Relaxed point defects in SnGe9 (I-4)

Each is one defect in a periodic cell, named by the atoms that it adds and removes. Nearby atoms may have rearranged, and its site needn't be the most stable one. Unless it was free, the lattice is the bulk crystal's, which may come from another functional.

One Sn vacancy (Ge45Sn4, charge -2), loosely relaxed in r2SCAN+rVV10:
49
Lattice="0 9.0774 -5.7462 9.0774 0 -5.7462 -4.5387 -4.5387 -8.6193" pbc="T T T"
Ge 1.84 3.688 -17.314
Ge 3.569 2.598 -15.921
Ge -0.011 4.531 -15.854
Ge 2.722 0.909 -14.359
Ge -1.055 2.85 -14.37
Sn 4.551 4.537 -14.428
Ge 3.105 -3.872 -13.105
Ge -3.067 3.845 -13.104
Ge 0.859 1.938 -13.034
Ge 4.547 -0.02 -12.923
Ge 2.652 5.492 -12.865
Ge 6.456 3.634 -12.842
Ge 3.643 -1.886 -11.589
Ge -3.628 1.868 -11.611
Ge -1.842 5.416 -11.582
Ge 7.389 5.545 -11.565
Sn -0.017 -0.01 -11.525
Ge 5.469 1.804 -11.511
Ge 1.757 3.655 -11.501
Ge 3.66 7.287 -11.495
Ge 3.583 2.646 -10.151
Ge 5.534 -2.591 -10.141
Ge 5.544 6.409 -10.143
Ge 1.906 -1.005 -10.021
Ge -1.942 0.938 -10.011
Ge -0.042 4.582 -10.05
Ge 7.166 0.972 -9.911
Ge -3.772 -3.128 -9.782
Ge -2.843 -0.995 -8.731
Ge 2.765 0.871 -8.652
Ge -0.918 2.745 -8.652
Ge 0.872 -2.758 -8.634
Sn 4.547 4.543 -8.606
Ge 0.803 6.404 -8.551
Ge 6.435 -0.938 -8.549
Ge 8.27 2.681 -8.51
Ge -0.995 -1.851 -7.278
Ge 0.952 1.876 -7.277
Ge 4.582 -0.009 -7.191
Ge 6.448 3.54 -7.073
Ge 2.612 5.51 -7.099
Ge -0.736 7.635 -6.911
Ge 1.813 3.621 -5.751
Sn 0.003 0 -5.711
Ge 5.599 1.686 -5.703
Ge 3.638 2.562 -4.398
Ge -0.011 4.494 -4.269
Ge 1.932 -0.968 -4.18
Ge 2.666 0.951 -2.811

One Sn vacancy (Ge45Sn4, charge -4), loosely relaxed in r2SCAN+rVV10:
49
Lattice="0 9.0774 -5.7462 9.0774 0 -5.7462 -4.5387 -4.5387 -8.6193" pbc="T T T"
Ge 1.864 3.727 -17.342
Ge 3.572 2.609 -15.944
Ge 0.007 4.522 -15.863
Ge 2.746 0.905 -14.365
Sn 4.541 4.53 -14.411
Ge -1.019 2.852 -14.335
Ge 3.131 -3.838 -13.193
Ge -3.098 3.824 -13.21
Ge 0.896 1.923 -13.049
Ge 4.558 -0.022 -12.927
Ge 2.644 5.492 -12.858
Ge 6.456 3.642 -12.838
Ge 3.646 -1.889 -11.577
Ge -3.601 1.892 -11.611
Ge -1.865 5.366 -11.6
Sn -0.013 -0.001 -11.507
Ge 5.472 1.801 -11.499
Ge 1.76 3.644 -11.49
Ge 7.398 5.554 -11.544
Ge 3.663 7.292 -11.489
Ge 5.536 -2.611 -10.147
Ge 3.587 2.644 -10.15
Ge -0.057 4.582 -10.062
Ge 5.545 6.422 -10.147
Ge 1.92 -0.999 -10.019
Ge -1.965 0.925 -10.007
Ge 7.179 0.96 -9.923
Ge -3.82 -3.135 -9.782
Ge -2.843 -1.024 -8.707
Ge 0.875 -2.757 -8.63
Ge 2.759 0.879 -8.634
Ge -0.929 2.742 -8.643
Sn 4.547 4.547 -8.604
Ge 6.44 -0.943 -8.532
Ge 8.267 2.678 -8.501
Ge 0.797 6.403 -8.53
Ge -0.999 -1.88 -7.277
Ge 0.946 1.892 -7.279
Ge 4.579 0.004 -7.189
Ge 6.426 3.532 -7.077
Ge 2.629 5.525 -7.107
Ge -0.722 7.638 -6.91
Sn 0.007 -0.005 -5.725
Ge 5.571 1.691 -5.65
Ge 1.803 3.639 -5.741
Ge 3.603 2.575 -4.39
Ge -0.007 4.51 -4.262
Ge 1.924 -0.968 -4.189
Ge 2.653 0.942 -2.781

One Sn vacancy (Ge45Sn4, charge -1, atomic moments summing to 0.6 μB), loosely relaxed in r2SCAN+rVV10:
49
Lattice="0 9.0774 -5.7462 9.0774 0 -5.7462 -4.5387 -4.5387 -8.6193" pbc="T T T"
Ge 1.866 3.677 -17.365
Ge 3.58 2.62 -15.933
Ge 0.03 4.537 -15.876
Ge 2.74 0.922 -14.372
Ge -0.985 2.826 -14.411
Sn 4.555 4.543 -14.425
Ge 3.052 -3.807 -13.167
Ge -2.976 3.827 -13.167
Ge 0.887 1.936 -13.027
Ge 4.561 0.005 -12.924
Ge 2.653 5.493 -12.861
Ge 6.443 3.607 -12.841
Ge 3.667 -1.869 -11.606
Ge -3.633 1.883 -11.635
Ge -1.835 5.432 -11.603
Sn -0.007 -0.006 -11.528
Ge 5.469 1.799 -11.489
Ge 1.763 3.662 -11.496
Ge 7.36 5.484 -11.541
Ge 3.643 7.29 -11.489
Ge 5.523 6.397 -10.151
Ge 5.542 -2.599 -10.145
Ge 3.58 2.646 -10.148
Ge 1.913 -1.013 -10.037
Ge -1.933 0.968 -10.036
Ge -0.049 4.577 -10.047
Ge 7.169 0.951 -9.893
Ge -3.746 -3.059 -9.716
Ge -2.813 -0.943 -8.715
Ge 2.76 0.869 -8.664
Ge 0.892 -2.758 -8.643
Ge -0.922 2.749 -8.649
Sn 4.539 4.54 -8.609
Ge 6.425 -0.948 -8.529
Ge 8.244 2.663 -8.481
Ge 0.794 6.397 -8.529
Ge -0.972 -1.84 -7.288
Ge 0.945 1.867 -7.285
Ge 4.557 -0.012 -7.192
Ge 6.425 3.553 -7.059
Ge 2.611 5.493 -7.093
Ge -0.772 7.566 -6.857
Ge 1.789 3.611 -5.752
Sn 0.002 0.003 -5.708
Ge 5.529 1.706 -5.705
Ge 3.585 2.574 -4.364
Ge 1.908 -0.977 -4.166
Ge -0.013 4.475 -4.244
Ge 2.661 0.916 -2.784

One Sn vacancy (Ge45Sn4, charge -3, atomic moments summing to 0.6 μB), loosely relaxed in r2SCAN+rVV10:
49
Lattice="0 9.0774 -5.7462 9.0774 0 -5.7462 -4.5387 -4.5387 -8.6193" pbc="T T T"
Ge 1.856 3.715 -17.337
Ge 3.57 2.608 -15.934
Ge 0.005 4.533 -15.86
Ge 2.732 0.914 -14.36
Ge -1.038 2.854 -14.361
Sn 4.544 4.532 -14.416
Ge 3.131 -3.851 -13.162
Ge -3.091 3.834 -13.173
Ge 0.872 1.936 -13.039
Ge 4.554 -0.015 -12.925
Ge 2.646 5.493 -12.862
Ge 6.459 3.642 -12.841
Ge 3.65 -1.886 -11.585
Ge -3.617 1.883 -11.617
Ge -1.861 5.386 -11.598
Ge 7.399 5.551 -11.55
Sn -0.014 -0.005 -11.515
Ge 5.473 1.809 -11.503
Ge 1.759 3.653 -11.494
Ge 3.659 7.286 -11.49
Ge 5.537 -2.604 -10.138
Ge 3.585 2.646 -10.149
Ge -0.056 4.581 -10.059
Ge 5.545 6.416 -10.145
Ge 1.917 -1.002 -10.022
Ge -1.961 0.928 -10.013
Ge 7.175 0.966 -9.917
Ge -3.809 -3.144 -9.77
Ge -2.847 -1.015 -8.719
Ge -0.926 2.739 -8.65
Ge 0.874 -2.752 -8.631
Ge 2.766 0.874 -8.644
Sn 4.551 4.544 -8.606
Ge 6.445 -0.941 -8.536
Ge 8.267 2.677 -8.5
Ge 0.796 6.402 -8.537
Ge -0.999 -1.865 -7.276
Ge 0.949 1.881 -7.282
Ge 4.581 -0.009 -7.189
Ge 6.435 3.539 -7.067
Ge 2.624 5.514 -7.105
Ge -0.718 7.646 -6.899
Sn 0.004 -0.001 -5.72
Ge 5.583 1.683 -5.674
Ge 1.811 3.625 -5.749
Ge 3.618 2.566 -4.388
Ge -0.004 4.497 -4.264
Ge 1.923 -0.97 -4.185
Ge 2.653 0.941 -2.789

One Ge vacancy (Ge44Sn5, charge +2), loosely relaxed in r2SCAN+rVV10:
49
Lattice="0 9.0774 -5.7462 9.0774 0 -5.7462 -4.5387 -4.5387 -8.6193" pbc="T T T"
Ge 1.801 3.647 -17.28
Ge 3.522 2.652 -15.844
Ge -0.008 4.487 -15.84
Ge -0.935 2.729 -14.378
Sn 4.537 4.575 -14.395
Ge 2.741 0.919 -14.289
Ge 4.845 0.151 -13.118
Ge 0.856 1.844 -12.912
Ge 2.608 5.506 -12.855
Ge 2.693 -3.566 -12.836
Ge 6.469 3.681 -12.818
Ge -2.65 3.498 -12.747
Ge 3.777 -1.692 -11.651
Ge -1.786 5.472 -11.592
Ge 1.775 3.637 -11.522
Ge 7.331 5.512 -11.478
Ge 3.618 7.305 -11.515
Ge -3.684 1.721 -11.421
Ge 5.548 1.883 -11.448
Sn -0.208 -0.024 -11.334
Ge 5.53 -2.613 -10.16
Ge 3.586 2.648 -10.166
Ge 5.484 6.451 -10.154
Ge 1.938 -0.939 -10.069
Ge -0.045 4.498 -10.092
Ge 7.285 0.98 -9.879
Ge -3.195 -2.476 -9.821
Ge -2.308 0.665 -9.591
Ge 0.898 -2.745 -8.726
Ge 2.757 0.914 -8.666
Ge -1.009 2.687 -8.666
Ge 0.886 6.271 -8.659
Sn -4.457 -4.499 -8.607
Ge 6.34 -0.881 -8.616
Sn 4.583 4.538 -8.632
Ge 8.351 2.778 -8.447
Ge -1.236 -1.944 -7.632
Ge 0.914 1.885 -7.329
Ge -0.901 7.23 -7.263
Ge 4.529 0.015 -7.175
Ge 6.471 3.591 -7.052
Ge 2.633 5.462 -7.116
Sn -0.139 -0.056 -5.932
Ge 1.759 3.608 -5.779
Ge 5.463 1.797 -5.735
Ge 3.564 2.625 -4.391
Ge 1.789 -0.99 -4.296
Ge 0.007 4.518 -4.275
Ge 2.732 0.872 -2.921

One Ge vacancy (Ge44Sn5, charge -2), relaxed in r2SCAN+rVV10:
49
Lattice="0 9.0774 -5.7462 9.0774 0 -5.7462 -4.5387 -4.5387 -8.6193" pbc="T T T"
Ge 1.899 3.62 -17.11
Ge 0.03 4.536 -15.784
Ge 5.505 6.195 -15.657
Ge 3.785 2.742 -15.65
Ge 2.804 0.857 -14.378
Ge -0.9 2.739 -14.365
Sn 5.408 4.116 -13.68
Ge 0.992 1.874 -13.03
Ge 4.553 -0.081 -12.858
Ge 2.956 5.342 -12.886
Ge 2.65 -3.599 -12.786
Ge -2.633 3.595 -12.832
Ge 5.346 1.974 -11.728
Ge 7.071 5.45 -11.743
Sn 0.023 -0.024 -11.508
Ge -3.717 1.775 -11.546
Ge 1.804 3.658 -11.516
Ge -1.796 5.502 -11.492
Ge 3.637 7.279 -11.458
Ge 3.706 -1.884 -11.36
Ge -3.613 -2.603 -10.196
Ge 3.549 2.58 -10.172
Ge 7.049 1.057 -10.135
Ge -0.009 4.531 -10.113
Ge 5.561 6.483 -10.1
Ge -1.904 0.969 -10.046
Ge 1.909 -0.986 -9.94
Ge -2.743 -0.883 -8.662
Ge 6.267 -0.832 -8.726
Ge 8.116 2.785 -8.709
Ge -1.19 2.913 -8.688
Sn 4.504 4.537 -8.681
Sn -4.526 -4.493 -8.626
Ge 1.052 -2.831 -8.558
Ge 2.658 0.943 -8.588
Ge 0.831 6.355 -8.643
Ge 0.742 1.989 -7.358
Ge -0.91 -1.915 -7.314
Ge -1.016 7.289 -7.295
Ge 4.497 -0.009 -7.181
Ge 6.4 3.58 -7.121
Ge 2.605 5.507 -7.142
Sn -0.06 0.052 -5.791
Ge 1.694 3.655 -5.795
Ge 5.443 1.765 -5.744
Ge -0.172 4.595 -4.459
Ge 3.547 2.654 -4.448
Ge 1.844 -0.931 -4.253
Ge 2.755 0.917 -2.886

One Ge vacancy (Ge44Sn5, charge -4), loosely relaxed in r2SCAN+rVV10:
49
Lattice="0 9.0774 -5.7462 9.0774 0 -5.7462 -4.5387 -4.5387 -8.6193" pbc="T T T"
Ge 1.817 3.636 -17.229
Ge 3.681 2.577 -15.968
Ge -0.001 4.568 -15.816
Sn 4.566 4.501 -14.384
Ge 2.776 0.947 -14.347
Ge -0.882 2.794 -14.331
Ge 4.647 -0.026 -13.043
Ge 0.912 1.807 -12.955
Ge 2.665 -3.571 -12.851
Ge 6.546 3.527 -12.934
Ge 2.657 5.5 -12.882
Ge -2.664 3.492 -12.751
Ge 3.62 -1.704 -11.518
Ge 5.432 1.801 -11.544
Ge 1.745 3.655 -11.523
Ge 7.332 5.428 -11.518
Ge -1.757 5.469 -11.541
Ge 3.634 7.318 -11.505
Sn -0.435 0.26 -11.186
Ge -3.274 1.574 -11.196
Ge 5.477 -2.649 -10.178
Ge 3.572 2.66 -10.172
Ge 5.513 6.449 -10.17
Ge -3.52 -2.524 -10.099
Ge 1.777 -0.863 -10.071
Ge 7.185 0.962 -10.012
Ge -0.051 4.477 -10.014
Ge -2.535 -0.464 -8.973
Ge -1.047 2.418 -8.924
Ge 6.335 -0.904 -8.651
Sn -4.464 -4.495 -8.609
Ge 0.91 -2.687 -8.637
Ge 2.729 0.921 -8.637
Ge 8.213 2.759 -8.645
Sn 4.549 4.554 -8.629
Ge 0.912 6.31 -8.636
Ge -1.053 -1.843 -7.394
Ge 0.882 1.962 -7.359
Ge -0.925 7.216 -7.269
Ge 4.548 0.032 -7.204
Ge 6.47 3.604 -7.105
Ge 2.654 5.514 -7.078
Sn 0.003 0.003 -5.827
Ge 5.444 1.826 -5.731
Ge 1.774 3.625 -5.748
Ge 3.634 2.774 -4.336
Ge 0.057 4.627 -4.252
Ge 1.879 -0.928 -4.231
Ge 2.751 0.972 -2.899

One Ge vacancy (Ge44Sn5, charge -1, atomic moments summing to 0.6 μB), relaxed in r2SCAN+rVV10:
49
Lattice="0 9.0774 -5.7462 9.0774 0 -5.7462 -4.5387 -4.5387 -8.6193" pbc="T T T"
Ge 1.896 3.625 -17.124
Ge 0.019 4.535 -15.794
Ge 3.764 2.708 -15.658
Ge 5.506 6.214 -15.659
Sn 4.541 -4.498 -14.373
Ge 2.789 0.843 -14.359
Ge -0.905 2.749 -14.373
Sn 5.38 4.117 -13.682
Ge 0.971 1.879 -13.025
Ge 4.546 -0.098 -12.86
Ge 2.913 5.365 -12.869
Ge 2.643 -3.592 -12.79
Ge -2.645 3.596 -12.84
Ge 5.333 1.957 -11.735
Ge 7.101 5.474 -11.739
Sn 0.021 -0.013 -11.5
Ge -3.696 1.779 -11.545
Ge 1.801 3.646 -11.517
Ge -1.805 5.49 -11.502
Ge 3.646 7.298 -11.478
Ge 3.696 -1.888 -11.36
Ge -3.619 -2.62 -10.202
Ge 3.544 2.589 -10.161
Ge 7.062 1.06 -10.141
Ge -0.01 4.557 -10.115
Ge 5.535 6.475 -10.099
Ge -1.916 0.957 -10.023
Ge 1.898 -0.979 -9.937
Ge -2.744 -0.912 -8.663
Ge 6.269 -0.82 -8.734
Ge 8.121 2.776 -8.707
Ge -1.145 2.903 -8.691
Sn 4.502 4.531 -8.67
Ge 0.86 6.357 -8.651
Ge 1.038 -2.83 -8.577
Ge 2.67 0.936 -8.595
Ge -0.916 -1.92 -7.304
Ge 0.773 1.986 -7.332
Ge -1.001 7.298 -7.324
Ge 4.505 0.017 -7.18
Ge 6.402 3.581 -7.122
Ge 2.611 5.51 -7.127
Sn -0.045 0.041 -5.796
Ge 1.72 3.658 -5.788
Ge 5.447 1.783 -5.736
Ge 3.547 2.661 -4.428
Ge -0.151 4.579 -4.444
Ge 1.852 -0.932 -4.258
Ge 2.76 0.911 -2.894

One Ge vacancy (Ge44Sn5, charge -3, atomic moments summing to 0.6 μB), loosely relaxed in r2SCAN+rVV10:
49
Lattice="0 9.0774 -5.7462 9.0774 0 -5.7462 -4.5387 -4.5387 -8.6193" pbc="T T T"
Ge 1.851 3.609 -17.241
Ge 3.714 2.56 -15.937
Ge 0.026 4.552 -15.821
Sn 4.567 4.515 -14.391
Ge 2.769 0.931 -14.344
Ge -0.89 2.804 -14.34
Ge 4.631 -0.025 -13.024
Ge 0.906 1.833 -12.957
Ge 6.534 3.522 -12.944
Ge 2.653 5.506 -12.88
Ge 2.662 -3.574 -12.84
Ge -2.665 3.515 -12.755
Ge 3.598 -1.702 -11.517
Ge 5.436 1.802 -11.545
Ge 1.751 3.665 -11.524
Ge 7.329 5.419 -11.536
Ge -1.765 5.481 -11.536
Ge 3.639 7.316 -11.505
Ge -3.263 1.559 -11.259
Sn -0.433 0.281 -11.203
Ge 5.465 -2.628 -10.169
Ge 3.577 2.667 -10.17
Ge 5.515 6.43 -10.175
Ge -3.515 -2.533 -10.094
Ge 1.766 -0.855 -10.04
Ge 7.19 0.958 -10.015
Ge -0.048 4.483 -10.013
Ge -2.556 -0.466 -8.963
Ge -1.034 2.415 -8.937
Sn -4.477 -4.492 -8.613
Ge 0.901 -2.696 -8.641
Ge 6.332 -0.888 -8.644
Ge 2.734 0.932 -8.635
Ge 8.217 2.748 -8.65
Sn 4.55 4.551 -8.622
Ge 0.915 6.313 -8.634
Ge -1.056 -1.841 -7.391
Ge 0.884 1.961 -7.354
Ge -0.93 7.217 -7.269
Ge 4.543 0.042 -7.188
Ge 6.475 3.593 -7.104
Ge 2.654 5.514 -7.073
Sn 0.01 -0.002 -5.829
Ge 1.773 3.622 -5.756
Ge 5.445 1.836 -5.717
Ge 3.619 2.776 -4.319
Ge 0.046 4.608 -4.268
Ge 1.883 -0.934 -4.23
Ge 2.763 0.957 -2.897

One interstitial Sn atom (Ge45Sn6, charge +2), loosely relaxed in r2SCAN+rVV10:
51
Lattice="0 9.0774 -5.7462 9.0774 0 -5.7462 -4.5387 -4.5387 -8.6193" pbc="T T T"
Ge 1.762 3.574 -17.258
Ge 3.605 2.637 -15.95
Ge 0.006 4.479 -15.81
Ge 2.628 0.809 -14.55
Sn 4.674 4.657 -14.475
Ge -0.947 2.732 -14.388
Ge 0.876 1.824 -13.054
Sn 4.592 -0.153 -12.964
Ge 3.661 2.641 -12.964
Ge 2.628 -3.677 -12.849
Ge -2.661 3.533 -12.837
Ge 6.499 3.56 -12.818
Ge 2.682 5.442 -12.836
Sn 0.025 -0.082 -11.504
Ge -3.593 1.726 -11.486
Ge -1.774 5.403 -11.53
Ge 7.334 5.433 -11.473
Ge 3.665 7.247 -11.481
Ge 3.531 -1.926 -11.411
Ge 1.686 3.598 -11.433
Ge 5.591 1.752 -11.337
Ge -3.526 -2.733 -10.165
Ge 5.567 -2.547 -10.24
Ge 3.563 2.581 -10.082
Ge 5.511 6.369 -10.145
Ge -1.839 0.906 -9.999
Ge -0.078 4.533 -9.985
Ge 1.869 -1.016 -9.915
Ge 7.348 0.884 -9.89
Ge -2.571 -1.029 -8.729
Ge 0.934 -2.848 -8.613
Ge 6.361 -0.924 -8.591
Ge 2.763 0.833 -8.59
Ge -0.877 2.68 -8.604
Ge 8.261 2.73 -8.599
Sn 4.517 4.507 -8.63
Ge 0.931 6.285 -8.596
Ge -0.875 -1.978 -7.268
Ge 0.976 1.847 -7.255
Ge -0.926 7.14 -7.264
Ge 4.552 -0.064 -7.175
Ge 6.381 3.402 -7.194
Ge 2.641 5.429 -7.079
Sn 0.061 -0.075 -5.76
Ge 5.435 1.708 -5.726
Ge 1.793 3.582 -5.737
Sn 0.008 9.047 -5.744
Ge 3.584 2.579 -4.407
Ge 0.026 4.499 -4.305
Ge 1.933 -1.032 -4.218
Ge 2.786 0.836 -2.9

One interstitial Sn atom (Ge45Sn6, charge -2), loosely relaxed in r2SCAN+rVV10:
51
Lattice="0 9.0774 -5.7462 9.0774 0 -5.7462 -4.5387 -4.5387 -8.6193" pbc="T T T"
Sn 4.598 4.642 -19.811
Ge 1.733 3.553 -17.231
Ge 3.61 2.613 -15.954
Ge 5.464 6.4 -15.948
Ge -0.007 4.503 -15.787
Ge 2.769 0.914 -14.396
Sn 4.545 4.501 -14.411
Ge -0.932 2.735 -14.347
Ge 0.982 1.915 -13.064
Ge 4.496 -0.116 -12.986
Ge 6.407 3.511 -12.868
Ge 2.654 5.462 -12.892
Ge 2.526 -3.619 -12.756
Ge -2.575 3.531 -12.727
Ge 5.342 1.719 -11.586
Ge 3.655 7.252 -11.553
Ge 3.539 -1.78 -11.454
Ge 1.764 3.653 -11.512
Ge 7.23 5.367 -11.545
Sn -0.025 0.143 -11.443
Ge -3.534 1.726 -11.416
Ge -1.702 5.433 -11.438
Ge -2.999 -1.483 -10.674
Ge 3.546 2.613 -10.176
Ge 5.471 6.37 -10.174
Ge 7.073 0.925 -10.064
Ge 0.044 4.545 -9.991
Ge 1.827 -0.962 -9.943
Ge -1.951 0.76 -9.728
Ge 8.103 2.863 -8.764
Ge -0.898 2.755 -8.663
Ge 0.873 -2.77 -8.598
Ge 6.306 -0.97 -8.646
Ge 2.73 0.896 -8.622
Sn 4.5 4.499 -8.635
Ge 0.894 6.342 -8.582
Ge -3.287 -1.934 -8.277
Ge -1.031 -1.936 -7.3
Ge 0.94 1.914 -7.286
Ge 4.536 -0.021 -7.226
Ge 6.442 3.591 -7.13
Ge 2.633 5.479 -7.098
Ge -0.994 7.166 -7.146
Sn -0.04 -0.009 -5.829
Ge 5.481 1.769 -5.804
Ge 1.786 3.623 -5.752
Ge 3.71 2.773 -4.467
Ge 0.005 4.633 -4.387
Ge 1.901 -0.991 -4.309
Ge 2.944 0.965 -3.014
Sn 0.313 0.535 -2.432

One interstitial Sn atom (Ge45Sn6, charge -4), loosely relaxed in r2SCAN+rVV10:
51
Lattice="0 9.0774 -5.7462 9.0774 0 -5.7462 -4.5387 -4.5387 -8.6193" pbc="T T T"
Ge 1.776 3.702 -17.388
Ge 4.953 5.259 -16.671
Ge 3.636 2.797 -16.068
Ge 0.072 4.534 -15.816
Ge 2.851 0.943 -14.46
Sn 6.282 5.801 -14.476
Ge -0.769 2.679 -14.419
Sn -4.448 4.586 -14.269
Sn 4.095 3.627 -13.632
Ge 1.078 1.907 -13.028
Ge 2.646 -3.428 -12.861
Ge 4.596 0.076 -12.924
Ge -2.458 3.575 -12.916
Ge 2.579 5.544 -12.805
Ge 6.541 3.69 -12.603
Ge -1.714 5.477 -11.609
Sn -0.014 0.063 -11.522
Ge -3.502 1.846 -11.485
Ge 7.564 5.625 -11.461
Ge 3.676 7.322 -11.516
Ge 5.671 1.724 -11.36
Ge 1.742 3.681 -11.396
Ge 3.815 -1.674 -11.344
Ge 3.642 2.584 -10.202
Ge 5.57 6.427 -10.213
Ge -3.494 -2.627 -10.065
Ge 1.895 -0.896 -10.022
Ge -1.839 1.03 -9.899
Ge -0.047 4.665 -9.928
Ge 7.272 0.754 -9.71
Ge 5.427 -0.817 -9.248
Ge 0.936 -2.695 -8.654
Sn 4.655 4.481 -8.703
Ge -2.702 -0.85 -8.596
Ge 2.637 0.983 -8.609
Ge 8.281 2.712 -8.577
Ge -0.95 2.867 -8.522
Ge 1.004 6.389 -8.462
Ge -0.949 7.445 -7.413
Ge -0.88 -1.83 -7.299
Ge 4.406 0.055 -7.224
Ge 0.874 1.922 -7.22
Ge 6.498 3.54 -7.095
Ge 2.791 5.415 -7.14
Ge 5.434 1.734 -5.814
Ge 1.819 3.642 -5.737
Sn 0.065 -0.021 -5.639
Ge 3.63 2.647 -4.421
Ge 2.016 -0.984 -4.155
Ge 0.104 4.551 -4.209
Ge 2.82 0.94 -2.847

One interstitial Sn atom (Ge45Sn6, charge -1, atomic moments summing to 0.5 μB), loosely relaxed in r2SCAN+rVV10:
51
Lattice="0 9.0774 -5.7462 9.0774 0 -5.7462 -4.5387 -4.5387 -8.6193" pbc="T T T"
Sn 4.607 4.646 -19.803
Ge 1.74 3.552 -17.222
Ge 3.6 2.608 -15.934
Ge 5.475 6.397 -15.914
Ge -0.002 4.485 -15.774
Ge 2.754 0.902 -14.391
Sn 4.532 4.499 -14.397
Ge -0.931 2.723 -14.336
Ge 4.476 -0.134 -12.981
Ge 0.97 1.904 -13.039
Ge 6.407 3.522 -12.869
Ge 2.642 5.462 -12.882
Ge 2.542 -3.615 -12.736
Ge -2.577 3.513 -12.713
Ge 5.352 1.711 -11.595
Ge 3.66 7.252 -11.557
Ge 1.761 3.651 -11.503
Ge 7.224 5.379 -11.533
Ge 3.553 -1.784 -11.423
Sn -0.03 0.13 -11.413
Ge -3.544 1.717 -11.386
Ge -1.719 5.418 -11.427
Ge -2.985 -1.467 -10.85
Ge 3.549 2.602 -10.186
Ge 5.466 6.376 -10.161
Ge 7.081 0.925 -10.07
Ge 0.034 4.549 -9.984
Ge 1.832 -0.958 -9.928
Ge -1.956 0.764 -9.689
Ge 8.064 2.878 -8.781
Ge 0.869 -2.777 -8.604
Ge 6.318 -0.947 -8.631
Ge 2.736 0.902 -8.616
Ge -0.897 2.763 -8.649
Sn 4.498 4.492 -8.64
Ge 0.89 6.356 -8.574
Ge -3.243 -1.824 -8.432
Ge -1.051 -1.979 -7.308
Ge 0.945 1.918 -7.284
Ge 4.538 -0.013 -7.216
Ge 6.428 3.584 -7.121
Ge 2.632 5.476 -7.098
Ge -0.984 7.185 -7.134
Sn -0.059 -0.022 -5.861
Ge 5.496 1.763 -5.79
Ge 1.791 3.624 -5.745
Ge 3.723 2.768 -4.462
Ge 0.005 4.648 -4.388
Ge 1.893 -1.001 -4.334
Ge 2.97 0.925 -3.035
Sn 0.32 0.548 -2.447

One interstitial Ge atom (Ge46Sn5, charge -2), loosely relaxed in r2SCAN+rVV10:
51
Lattice="0 9.0774 -5.7462 9.0774 0 -5.7462 -4.5387 -4.5387 -8.6193" pbc="T T T"
Ge 1.738 3.571 -17.231
Ge 3.567 2.593 -15.869
Ge 5.499 6.354 -15.864
Ge -0.052 4.522 -15.831
Sn 4.5 -4.478 -14.365
Ge 2.633 0.859 -14.382
Ge -1.095 2.838 -14.393
Sn 4.625 4.438 -14.306
Ge 5.243 0.994 -13.84
Ge 0.805 1.979 -13.158
Ge 2.549 -3.656 -12.841
Ge -2.768 3.585 -12.804
Ge 2.716 5.413 -12.813
Ge 6.592 3.649 -12.736
Ge 3.324 0.293 -12.043
Sn 0.237 -0.028 -11.58
Ge 5.596 1.778 -11.498
Ge 1.747 3.582 -11.519
Ge -1.796 5.385 -11.453
Ge 7.389 5.586 -11.477
Ge 3.672 7.258 -11.493
Ge 3.552 -1.987 -11.397
Ge -3.57 1.733 -11.405
Ge 3.548 2.445 -10.267
Ge -3.553 -2.63 -10.147
Ge -1.666 0.893 -10.056
Ge 5.498 6.388 -10.132
Ge 0.028 4.517 -10.048
Ge 7.249 0.912 -9.943
Ge 1.841 -1.166 -9.822
Ge -2.566 -0.952 -8.664
Sn 4.476 4.45 -8.715
Ge 6.333 -0.932 -8.637
Ge 2.756 0.79 -8.621
Ge -0.851 2.742 -8.612
Ge 8.186 2.766 -8.619
Ge 0.931 6.318 -8.634
Ge 0.884 -2.928 -8.494
Ge 0.997 1.871 -7.275
Ge -0.895 7.254 -7.301
Ge -0.923 -1.995 -7.209
Ge 4.563 -0.039 -7.179
Ge 6.386 3.559 -7.156
Ge 2.659 5.486 -7.121
Sn 0.036 -0.031 -5.765
Ge 5.422 1.783 -5.765
Ge 1.787 3.643 -5.764
Ge 3.592 2.675 -4.421
Ge 0.029 4.568 -4.294
Ge 1.937 -0.969 -4.241
Ge 2.75 0.931 -2.919

One interstitial Ge atom (Ge46Sn5, charge -4), loosely relaxed in r2SCAN+rVV10:
51
Lattice="0 9.0774 -5.7462 9.0774 0 -5.7462 -4.5387 -4.5387 -8.6193" pbc="T T T"
Ge 1.726 3.693 -17.163
Ge 5.385 6.296 -15.831
Ge 3.519 2.825 -15.687
Ge -0.09 4.542 -15.712
Ge -1.027 2.537 -14.492
Ge 2.723 0.932 -14.339
Sn 4.837 4.407 -14.016
Ge 0.896 1.941 -13.015
Ge 4.529 -0.025 -12.949
Ge -2.657 3.557 -12.891
Ge 2.695 5.509 -12.891
Ge 2.6 -3.591 -12.837
Ge -1.933 5.508 -11.639
Ge 3.614 -1.803 -11.487
Sn 0.037 -0.002 -11.482
Ge 5.529 1.708 -11.528
Ge 1.783 3.679 -11.536
Sn 9.028 9.052 -11.5
Ge -3.777 1.992 -11.365
Ge 7.228 5.41 -11.44
Ge 3.492 7.311 -11.421
Ge 3.712 2.716 -10.292
Ge -0.137 4.621 -10.274
Ge -3.659 -2.661 -10.169
Ge -1.979 0.946 -10.079
Ge 5.437 6.51 -10.128
Ge 1.934 -0.912 -9.957
Ge 7.008 0.749 -9.814
Ge -0.892 2.757 -8.893
Ge 2.969 0.934 -8.78
Ge -2.797 -0.895 -8.699
Ge 8.12 2.714 -8.67
Ge 0.784 6.21 -8.652
Ge 0.936 -2.726 -8.646
Sn 4.553 4.575 -8.625
Ge 6.187 -1.069 -8.497
Ge 1.268 2.352 -7.867
Ge 2.196 4.581 -7.557
Ge -0.992 -1.893 -7.363
Ge -1.006 7.105 -7.234
Ge 4.479 -0.03 -7.102
Ge 6.42 3.573 -7.078
Ge -1.711 3.109 -6.61
Ge 5.386 1.798 -5.714
Sn -0.183 -0.147 -5.635
Ge 0.531 2.329 -5.562
Ge 2.255 4.733 -5.142
Ge 3.496 2.682 -4.403
Ge 1.785 -1.003 -4.127
Ge -0.063 4.725 -4.142
Ge 2.711 0.911 -2.86
